Relaxed crystal structures

MgSi2Se5 (I-4m2), relaxed in r2SCAN+rVV10:
{"group": "I-4m2", "cell": {"a": 3.61, "c": 29.755}, "sites": [["Mg", "2a", 0, 0, 0], ["Si", "4f", 0, 0.5, 0.1523], ["Se", "2b", 0, 0, 0.5], ["Se", "4e", 0, 0, 0.104], ["Se", "4e", 0, 0, 0.2991]]}

MgSi2Se5 (C2/m), relaxed in r2SCAN+rVV10:
{"group": "C2/m", "cell": {"a": 6.779, "b": 18.377, "c": 6.602, "beta": 108.74}, "sites": [["Mg", "4g", 0, 0.2939, 0], ["Si", "8j", 0.8634, 0.1001, 0.6478], ["Se", "4i", 0.2648, 0, 0.2284], ["Se", "8j", 0.7803, 0.0978, 0.2785], ["Se", "8j", 0.2692, 0.1989, 0.25]]}

MgSi2Se5 (C2221), relaxed in r2SCAN+rVV10:
{"group": "C222_1", "cell": {"a": 6.751, "b": 18.886, "c": 6.304}, "sites": [["Mg", "4b", 0, 0.7691, 0.25], ["Si", "8c", 0.8283, 0.0957, 0.3911], ["Se", "4a", 0.3536, 0, 0], ["Se", "8c", 0.8434, 0.0966, 0.0231], ["Se", "8c", 0.3226, 0.1898, 0.9661]]}

MgSi2Se5 (I-42d), relaxed in r2SCAN+rVV10:
{"group": "I-42d", "cell": {"a": 5.902, "c": 47.521}, "sites": [["Mg", "4a", 0, 0, 0], ["Mg", "4b", 0, 0, 0.5], ["Si", "8c", 0, 0.5, 0.0546], ["Si", "8c", 0.5, 0.5, 0.1012], ["Se", "16e", 0.2329, 0.2589, 0.0311], ["Se", "16e", 0.2423, 0.7319, 0.0791], ["Se", "8d", 0.2742, 0.25, 0.125]]}

MgSi2Se5 (P-1), relaxed in r2SCAN+rVV10:
{"group": "P-1", "cell": {"a": 7.96, "b": 6.657, "c": 15.765, "alpha": 75.03, "beta": 95.57, "gamma": 89.84}, "sites": [["Mg", "1a", 0, 0, 0], ["Mg", "1d", 0.5, 0, 0], ["Mg", "2i", 0.2478, 0.5032, -0.0076], ["Si", "2i", 0.8181, 0.6782, 0.2532], ["Si", "2i", 0.2795, 0.0758, 0.1546], ["Si", "2i", 0.626, 0.4352, 0.45], ["Si", "2i", 0.108, 0.807, 0.3521], ["Se", "2i", 0.7697, 0.7678, 0.1036], ["Se", "2i", 0.271, 0.7921, 0.1011], ["Se", "2i", 0.0428, 0.2812, 0.101], ["Se", "2i", 0.4964, 0.2788, 0.1019], ["Se", "2i", 0.8489, -0.0326, 0.3056], ["Se", "2i", 0.3328, 0.0033, 0.3039], ["Se", "2i", 0.0753, 0.5151, 0.3025], ["Se", "2i", 0.5919, 0.4858, 0.3001], ["Se", "2i", 0.8675, 0.2374, 0.4986], ["Se", "2i", 0.3838, 0.2777, 0.4961]]}

MgSi2Se5 (P1), relaxed in r2SCAN+rVV10:
{"group": "P1", "cell": {"a": 32.824, "b": 7.949, "c": 6.261, "alpha": 89.75, "beta": 87.31, "gamma": 89.97}, "sites": [["Mg", "1a", 0.0996, 0, 0.46], ["Mg", "1a", 0.0997, 0.5361, 0.4576], ["Mg", "1a", 0.0045, 0.7677, 0.0082], ["Mg", "1a", 0.1638, 0.2654, 0.8694], ["Mg", "1a", 0.8965, 0.0354, 0.0096], ["Mg", "1a", 0.8964, 0.4998, 0.0083], ["Mg", "1a", 0.9917, 0.2677, 0.5114], ["Mg", "1a", 0.8325, 0.7661, 0.4497], ["Si", "1a", 0.0621, 0.2676, 0.0818], ["Si", "1a", 0.1328, 0.7684, 0.8649], ["Si", "1a", 0.9341, 0.7679, 0.6132], ["Si", "1a", 0.8633, 0.2674, 0.4308], ["Si", "1a", 0.2787, 0.2373, 0.1718], ["Si", "1a", 0.2766, 0.4727, 0.6626], ["Si", "1a", 0.3286, 0.9634, 0.3203], ["Si", "1a", 0.3281, 0.7373, 0.8222], ["Si", "1a", 0.4735, 0.2391, 0.8169], ["Si", "1a", 0.4735, 0.4671, 0.3164], ["Si", "1a", 0.5231, 0.9665, 0.9786], ["Si", "1a", 0.5231, 0.7385, 0.4789], ["Si", "1a", 0.6679, 0.2411, 0.4754], ["Si", "1a", 0.6687, 0.4678, -0.0285], ["Si", "1a", 0.7181, 0.9713, 0.6316], ["Si", "1a", 0.7202, 0.736, 0.122], ["Se", "1a", 0.0643, 0.2679, 0.7223], ["Se", "1a", 0.1402, 0.7688, 0.2153], ["Se", "1a", 0.1259, 0.2681, 0.2279], ["Se", "1a", 0.0688, 0.7666, 0.7303], ["Se", "1a", 0.0308, 0.0397, 0.2431], ["Se", "1a", 0.0309, 0.4954, 0.2424], ["Se", "1a", 0.1663, 0.9841, 0.6871], ["Se", "1a", 0.166, 0.5495, 0.6911], ["Se", "1a", 0.9319, 0.7678, 0.2548], ["Se", "1a", 0.8558, 0.268, 0.785], ["Se", "1a", 0.8702, 0.7682, 0.7901], ["Se", "1a", 0.9273, 0.2676, 0.2651], ["Se", "1a", 0.9652, 0.9956, 0.7588], ["Se", "1a", 0.9653, 0.5397, 0.7591], ["Se", "1a", 0.83, 0.0498, 0.2739], ["Se", "1a", 0.8298, 0.4849, 0.27], ["Se", "1a", 0.2521, 0.2334, 0.8363], ["Se", "1a", 0.2494, 0.4663, 0.3311], ["Se", "1a", 0.2587, 0.7234, 0.8116], ["Se", "1a", 0.2592, -0.0172, 0.3115], ["Se", "1a", 0.3555, 0.9682, 0.6513], ["Se", "1a", 0.3554, 0.7316, 0.1526], ["Se", "1a", 0.3461, 0.4838, 0.6726], ["Se", "1a", 0.348, 0.2174, 0.1739], ["Se", "1a", 0.4469, 0.2348, 0.4855], ["Se", "1a", 0.4471, 0.4718, 0.9842], ["Se", "1a", 0.4538, 0.7189, 0.4634], ["Se", "1a", 0.4538, -0.0129, 0.9653], ["Se", "1a", 0.5498, 0.9707, 0.3098], ["Se", "1a", 0.5495, 0.7338, 0.8112], ["Se", "1a", 0.5428, 0.4868, 0.3317], ["Se", "1a", 0.5428, 0.2185, 0.8303], ["Se", "1a", 0.6414, 0.2373, 0.143], ["Se", "1a", 0.6408, 0.4727, 0.6428], ["Se", "1a", 0.6508, 0.7223, 0.1184], ["Se", "1a", 0.6488, -0.0128, 0.6235], ["Se", "1a", 0.7481, 0.9674, -0.045], ["Se", "1a", 0.7439, 0.7327, 0.4661], ["Se", "1a", 0.7381, 0.4806, -0.0184], ["Se", "1a", 0.7371, 0.2221, 0.4819]]}

MgSi2Se5 (P21), relaxed in r2SCAN+rVV10:
{"group": "P2_1", "cell": {"a": 32.217, "b": 7.859, "c": 6.346, "beta": 89.82}, "sites": [["Mg", "2a", -0.0013, 0, 0.0004], ["Mg", "2a", 0.0942, 0.2481, 0.5075], ["Mg", "2a", 0.1111, 0.7706, 0.0068], ["Mg", "2a", 0.1934, 0.4722, 0.5515], ["Si", "2a", 0.0364, 0.7518, 0.5952], ["Si", "2a", 0.1648, 0.2562, 0.0913], ["Si", "2a", 0.2389, 0.8038, 0.8551], ["Si", "2a", 0.2719, 0.0793, 0.1152], ["Si", "2a", 0.3391, 0.5696, 0.8567], ["Si", "2a", 0.3697, 0.2987, 0.1225], ["Si", "2a", 0.4355, 0.7983, 0.8677], ["Si", "2a", 0.4671, 0.074, 0.1262], ["Se", "2a", 0.038, 0.7524, 0.2382], ["Se", "2a", 0.0284, 0.2482, 0.2546], ["Se", "2a", 0.0674, 0.9819, 0.7502], ["Se", "2a", 0.0703, 0.5271, 0.75], ["Se", "2a", 0.1647, 0.219, 0.7429], ["Se", "2a", 0.1759, 0.7584, 0.7253], ["Se", "2a", 0.137, 0.0317, 0.2547], ["Se", "2a", 0.137, 0.4911, 0.2515], ["Se", "2a", 0.2339, 0.3166, 0.2032], ["Se", "2a", 0.2441, 0.8242, 0.2135], ["Se", "2a", 0.2716, 1.0507, 0.7587], ["Se", "2a", 0.2742, 0.5764, 0.7109], ["Se", "2a", 0.3665, 0.3139, 0.763], ["Se", "2a", 0.341, 0.5542, 0.2147], ["Se", "2a", 0.3706, 0.8052, 0.7239], ["Se", "2a", 0.3365, 0.0715, 0.2648], ["Se", "2a", 0.4632, 1.0535, 0.768], ["Se", "2a", 0.4391, 0.8194, 0.2258], ["Se", "2a", 0.4677, 0.5649, 0.7329], ["Se", "2a", 0.4351, 0.3078, 0.2622]]}

MgSi2Se5 (C2/m), relaxed in r2SCAN+rVV10:
{"group": "C2/m", "cell": {"a": 11.678, "b": 7.789, "c": 9.684, "beta": 111.48}, "sites": [["Mg", "4g", 0, 0.2301, 0], ["Si", "4i", 0.0896, 0, 0.3229], ["Si", "4i", 0.181, 0, 0.7282], ["Se", "4i", 0.1719, 0, 0.1474], ["Se", "4i", 0.255, 0, 0.541], ["Se", "4i", 0.3491, 0, 0.9325], ["Se", "8j", 0.0475, 0.2253, 0.7131]]}

MgSi2Se5 (Pmma), relaxed in r2SCAN+rVV10:
{"group": "Pmma", "cell": {"a": 18.466, "b": 3.635, "c": 5.931}, "sites": [["Mg", "2a", 0, 0, 0], ["Si", "4j", 0.1511, 0.5, 1.0395], ["Se", "4j", 0.0573, 0.5, 0.2749], ["Se", "4i", 0.1436, 0, 0.7875], ["Se", "2f", 0.25, 0.5, 0.2662]]}

MgSi2Se5 (C2/m), relaxed in r2SCAN+rVV10:
{"group": "C2/m", "cell": {"a": 11.403, "b": 7.95, "c": 9.62, "beta": 108.47}, "sites": [["Mg", "4f", 0.25, 0.25, 0.5], ["Si", "4i", 0.1801, 0, 0.1975], ["Si", "4i", 0.9191, 0, 0.2056], ["Se", "4i", 0.3532, 0, 0.3901], ["Se", "4i", 0.8311, 0, 0.3809], ["Se", "4i", 0.2495, 0, 1.0008], ["Se", "8j", 0.0521, 0.2218, 0.2119]]}

MgSi2Se5 (C2/c), relaxed in r2SCAN+rVV10:
{"group": "C2/c", "cell": {"a": 18.858, "b": 6.821, "c": 13.298, "beta": 106.62}, "sites": [["Mg", "8f", 0.2379, 0.3464, 0.1263], ["Si", "8f", 0.081, 0.2048, 0.9488], ["Si", "8f", 0.1172, 0.8437, 0.0839], ["Se", "8f", 0.1663, 0.4059, 0.9187], ["Se", "8f", 0.2283, 0.7266, 0.17], ["Se", "8f", 0.9683, 0.3431, 0.8686], ["Se", "8f", 0.1056, 0.1686, 0.1295], ["Se", "8f", 0.0944, 0.8846, 0.906]]}

MgSi2Se5 (C2/m), relaxed in r2SCAN+rVV10:
{"group": "C2/m", "cell": {"a": 14.45, "b": 3.636, "c": 16.269, "beta": 107.27}, "sites": [["Mg", "2a", 0, 0, 0], ["Mg", "2c", 0, 0, 0.5], ["Si", "4i", 0.5726, 0, 0.8613], ["Si", "4i", 0.6328, 0, 0.6617], ["Se", "4i", 0.6352, 0, 1.0031], ["Se", "4i", 0.9661, 0, 0.815], ["Se", "4i", 0.7008, 0, 0.8069], ["Se", "4i", 0.4726, 0, 0.6106], ["Se", "4i", 0.1992, 0, 0.6049]]}

MgSi2Se5 (Cmcm), relaxed in r2SCAN+rVV10:
{"group": "Cmcm", "cell": {"a": 7.924, "b": 11.19, "c": 18.324}, "sites": [["Mg", "8e", 0.2299, 0, 0], ["Si", "8f", 0, 0.0112, 0.1516], ["Si", "8f", 0, 0.7416, 0.1474], ["Se", "8f", 0, 0.1427, 0.0599], ["Se", "8f", 0, 0.6124, 0.055], ["Se", "4c", 0, 0.1336, 0.25], ["Se", "4c", 0, 0.6245, 0.25], ["Se", "16h", 0.2218, 0.8766, 0.1434]]}
